Crystal record: Ba4ZnCdAs2Sb2 (Cm)

Ba4ZnCdAs2Sb2 was derived from Sr2CdAsSb (Cmc21; itself a constructed crystal) by replacing Sr by Ba, then replacing 50% of the Cd by Zn in an ordered pattern.

The geometry is from PBEsol (VASP, 520 eV cutoff) under symmetry constraints. Single-point runs followed with the hybrid HSE06 (VASP). Values from the machine-learned potential PET-OMat-S follow a separate relaxation.

Computing times, on virtual CPUs of a shared Intel Xeon server
Method | k-points | One run
PBEsol (VASP) | 5×5×3 | 6 min on 2 CPUs
r2SCAN (VASP) | 5×5×3 | 14 min on 6 CPUs
HSE06 (VASP) | 3×3×2 | 5.7 min on 16 CPUs
M06-HF (VASP) | 3×3×2 | 32 min on 16 CPUs
PET-OMat-S | n/a | under 1 s on 1 CPU
One run is the wall time to compute the 10-atom cell from scratch, at fixed geometry with those k-points, plus any analysis of its bands, orbitals and charges, which differs between methods.

Spin-orbit coupling is left out of the properties listed below, though the crystal holds Sb. Optical values are for the mean permittivity over polarisations, from direct transitions, broadened by 0.1 eV or more, and lack excitons, local fields and phonons. They have a k-mesh of their own (8×8×4), which can leave them a few per cent off. For HSE06 they come from the transitions of PBEsol, all moved by the difference between the direct gaps, which can jump by a few tenths of an eV where that gap changes its k-point or its bands. The onset of absorption is not the band gap. In tests on known crystals, it was typically 23% too low in PBEsol and 8% too low in r2SCAN, but 9% too high with the hybrid HSE06.

Property | PBEsol | HSE06 | PET-OMat-S
Band gap (eV) | 0.15 | 0.76 | n/a
Formation energy (eV/atom) | −0.909 | n/a | −0.883
Volume per atom (Å³) | 33.10 | n/a | 35.35
Onset of strong absorption (10 per μm), in eV | 1.33 | 1.71 | n/a
Reflectance at 589 nm (%) | 41.9 | 37.2 | n/a
Refractive index at 589 nm | 4.01 | 3.97 | n/a

The PBEsol gap is so narrow that the bands may be crossed or inverted. M06-HF typically makes a semiconductor's gap 4.5 eV too wide. The hybrid M06-HF in the program VASP disagrees on the band gap, giving 4.68 eV.

At 0 K, PET-OMat-S finds no imaginary vibration in a supercell of 20 atoms.

The crystal is monoclinic (Cm). Its primitive cell in extended XYZ format, in Å:
10
Lattice="2.3167 -8.5841 -0.1402 2.3167 8.5841 0.1402 0 0.1342 8.3254" pbc="T T T"
As 2.317 -5.646 1.861
As 2.317 5.934 6.196
Ba 2.317 -7.891 4.122
Ba 2.317 7.87 0.228
Ba 2.317 -4.736 7.093
Ba 2.317 4.865 3.182
Zn 2.317 -1.475 5.482
Cd 2.317 1.609 1.366
Sb 2.317 -1.149 2.634
Sb 2.317 1.246 6.712